Relaxed structures: Ca3N

In Ca3N, one N atom in 6 was replaced by C or O. All runs used one cell of 24 atoms, in which the atoms and the lattice relaxed.

Ca3N (P63/mcm), relaxed in r2SCAN:
{"group": "P6_3/mcm", "cell": {"a": 6.596, "c": 6.268}, "sites": [["Ca", "6g", 0, 0.2759, 0.25], ["N", "2b", 0, 0, 0]]}

Ca3N (P63/mcm), relaxed in PBEsol:
{"group": "P6_3/mcm", "cell": {"a": 6.509, "c": 6.196}, "sites": [["Ca", "6g", 0, 0.2779, 0.25], ["N", "2b", 0, 0, 0]]}

Ca3N (P63/mcm), relaxed in r2SCAN+rVV10:
{"group": "P6_3/mcm", "cell": {"a": 6.563, "c": 6.252}, "sites": [["Ca", "6g", 0, 0.2769, 0.25], ["N", "2b", 0, 0, 0]]}

C substituting for N in Ca3N (P63/mcm), 1 in 6, relaxed in r2SCAN:
{"group": "R-3m", "cell": {"a": 11.471, "c": 18.989}, "sites": [["C", "3a", 0, 0, 0], ["Ca", "18h", 0.0914, 0.1827, 0.2518], ["Ca", "18h", 0.0916, 0.1832, 0.5825], ["Ca", "18h", 0.0924, 0.1848, 0.914], ["N", "3b", 0, 0, 0.5], ["N", "6c", 0, 0, 0.1708], ["N", "6c", 0, 0, 0.3352]]}

C substituting for N in Ca3N (P63/mcm), 1 in 6, relaxed in PBEsol:
{"group": "R-3m", "cell": {"a": 11.311, "c": 18.765}, "sites": [["C", "3a", 0, 0, 0], ["Ca", "18h", 0.092, 0.1841, 0.2517], ["Ca", "18h", 0.0923, 0.1846, 0.5825], ["Ca", "18h", 0.0931, 0.1863, 0.9141], ["N", "3b", 0, 0, 0.5], ["N", "6c", 0, 0, 0.1706], ["N", "6c", 0, 0, 0.3351]]}

C substituting for N in Ca3N (P63/mcm), 1 in 6, relaxed in r2SCAN+rVV10:
{"group": "R-3m", "cell": {"a": 11.411, "c": 18.941}, "sites": [["C", "3a", 0, 0, 0], ["Ca", "18h", 0.0917, 0.1835, 0.2518], ["Ca", "18h", 0.092, 0.184, 0.5825], ["Ca", "18h", 0.0928, 0.1856, 0.9139], ["N", "3b", 0, 0, 0.5], ["N", "6c", 0, 0, 0.1707], ["N", "6c", 0, 0, 0.3352]]}

O substituting for N in Ca3N (P63/mcm), 1 in 6, relaxed in r2SCAN:
{"group": "R-3m", "cell": {"a": 11.384, "c": 18.707}, "sites": [["Ca", "18h", 0.0924, 0.1849, 0.5838], ["Ca", "18h", 0.0926, 0.1852, 0.2492], ["Ca", "18h", 0.0937, 0.1873, 0.9159], ["N", "3b", 0, 0, 0.5], ["N", "6c", 0, 0, 0.1632], ["N", "6c", 0, 0, 0.3318], ["O", "3a", 0, 0, 0]]}

O substituting for N in Ca3N (P63/mcm), 1 in 6, relaxed in PBEsol:
{"group": "R-3m", "cell": {"a": 11.235, "c": 18.501}, "sites": [["Ca", "18h", 0.0931, 0.1861, 0.5838], ["Ca", "18h", 0.0933, 0.1865, 0.2492], ["Ca", "18h", 0.0943, 0.1886, 0.9159], ["N", "3b", 0, 0, 0.5], ["N", "6c", 0, 0, 0.1633], ["N", "6c", 0, 0, 0.3319], ["O", "3a", 0, 0, 0]]}

O substituting for N in Ca3N (P63/mcm), 1 in 6, relaxed in r2SCAN+rVV10:
{"group": "R-3m", "cell": {"a": 11.331, "c": 18.656}, "sites": [["Ca", "18h", 0.0928, 0.1855, 0.5838], ["Ca", "18h", 0.0929, 0.1859, 0.2491], ["Ca", "18h", 0.0939, 0.1879, 0.916], ["N", "3b", 0, 0, 0.5], ["N", "6c", 0, 0, 0.1632], ["N", "6c", 0, 0, 0.3318], ["O", "3a", 0, 0, 0]]}
